Relaxed structures: F-43m ZnTe(110) on I-42d CuGaTe2(110)

2 cells of ZnTe(110) on 1 of CuGaTe2(110), with [1-12] along [1-11]; the film is strained by −1.4% and −1.6% in the plane and +1.2% along its normal. The learned potential PET-MAD placed the film on the substrate, for up to three pairs of terminations. DFT then relaxed up to 6 Å on each side of the interface, with the rest of the substrate held and the rest of the film rigid, and the same atoms of each slab alone.

The interface (11 Cu, 11 Ga, 40 Te and 18 Zn atoms), relaxed in r2SCAN+rVV10:
80
Lattice="7.338 0 0 -2.427 6.925 0 0 0 56" pbc="T T F"
Te 2.336 6.11 7.339
Te -0.088 2.702 7.622
Ga 6.858 0.208 8.284
Cu 2.103 3.822 8.313
Cu 1.431 6.836 9.634
Te 3.663 2.519 9.785
Ga 6.097 3.525 9.82
Te -1.1 6.148 9.878
Cu 0 0.014 11.928
Ga 2.457 3.441 11.933
Te 2.49 6.083 11.868
Te -0.034 2.576 11.983
Te -1.235 6.019 14.007
Ga 3.669 0 14.056
Te 3.704 2.637 14.105
Cu -1.214 3.462 14.056
Te 0.035 2.637 16.13
Ga 0 0 16.179
Cu 2.455 3.462 16.179
Te 2.434 6.019 16.227
Cu 3.669 0 18.301
Te 3.648 2.557 18.252
Ga -1.214 3.462 18.301
Te -1.178 6.099 18.35
Cu 0 0 20.423
Ga 2.455 3.462 20.423
Te 2.491 6.099 20.375
Te -0.021 2.557 20.472
Ga 3.669 0 22.546
Cu -1.214 3.462 22.546
Te -1.235 6.019 22.497
Te 3.704 2.637 22.595
Te 0.03 2.634 24.623
Cu 2.46 3.461 24.672
Te 2.429 6.023 24.708
Ga 4.91 6.915 24.663
Te 3.638 2.553 26.751
Ga 6.108 3.479 26.771
Te -1.177 6.108 26.827
Cu 1.248 6.915 26.781
Te 0.019 2.535 28.915
Ga 2.488 3.552 28.898
Te 2.467 6.138 28.869
Cu 4.9 6.885 28.897
Te -1.262 6.109 31.016
Zn 1.223 6.828 31.047
Te 3.677 2.577 31.06
Zn -1.187 3.533 31.068
Te -0.015 2.598 33.222
Zn 2.447 3.475 33.236
Te 2.456 6.082 33.237
Zn -2.391 6.896 33.215
Te 3.661 2.607 35.396
Zn -1.2 3.458 35.4
Te -1.22 6.07 35.409
Zn 1.251 6.914 35.405
Te -0.006 2.607 37.574
Zn 2.464 3.458 37.574
Te 2.449 6.069 37.574
Zn -2.419 6.92 37.574
Te 3.663 2.607 39.752
Zn -1.205 3.458 39.753
Te -1.22 6.069 39.752
Zn 1.25 6.92 39.753
Te -0.006 2.607 41.931
Zn 2.464 3.458 41.931
Te 2.449 6.069 41.931
Zn -2.419 6.92 41.931
Zn 3.669 0.002 44.076
Te 3.649 2.619 44.124
Zn -1.213 3.464 44.076
Te -1.234 6.081 44.124
Te 0.005 2.603 46.241
Te 2.46 6.066 46.241
Zn 2.488 3.444 46.369
Zn -2.394 6.907 46.369
Zn 3.296 0.273 47.915
Zn 5.752 3.736 47.915
Te 3.526 2.714 48.665
Te -1.356 6.176 48.665

The strained slab of F-43m ZnTe(110) alone (18 Te and 18 Zn atoms), relaxed in r2SCAN+rVV10:
36
Lattice="7.338 0 0 -2.427 6.925 0 0 0 32" pbc="T T F"
Te 3.52 2.719 7.088
Te -1.362 6.181 7.088
Zn 3.288 0.28 7.839
Zn 5.743 3.743 7.839
Zn 2.482 3.449 9.384
Zn -2.4 6.912 9.384
Te -0.002 2.609 9.513
Te 2.454 6.072 9.513
Te 3.645 2.621 11.627
Te -1.238 6.084 11.626
Zn 3.664 0.006 11.677
Zn 6.12 3.468 11.677
Te -0.007 2.608 13.822
Zn 2.463 3.459 13.822
Te 2.448 6.071 13.822
Zn -2.42 6.921 13.822
Te 3.662 2.608 16
Zn -1.206 3.459 16
Te -1.221 6.071 16
Zn 1.249 6.921 16
Te -0.007 2.608 18.178
Zn 2.463 3.459 18.179
Te 2.448 6.071 18.178
Zn -2.42 6.921 18.179
Zn 3.668 0.003 20.324
Zn -1.214 3.466 20.324
Te 3.648 2.62 20.372
Te -1.234 6.082 20.372
Te 0.004 2.605 22.488
Te 2.459 6.067 22.488
Zn 2.487 3.446 22.616
Zn -2.396 6.908 22.616
Zn 3.295 0.275 24.163
Zn 5.751 3.737 24.163
Te 3.525 2.715 24.913
Te -1.357 6.178 24.913
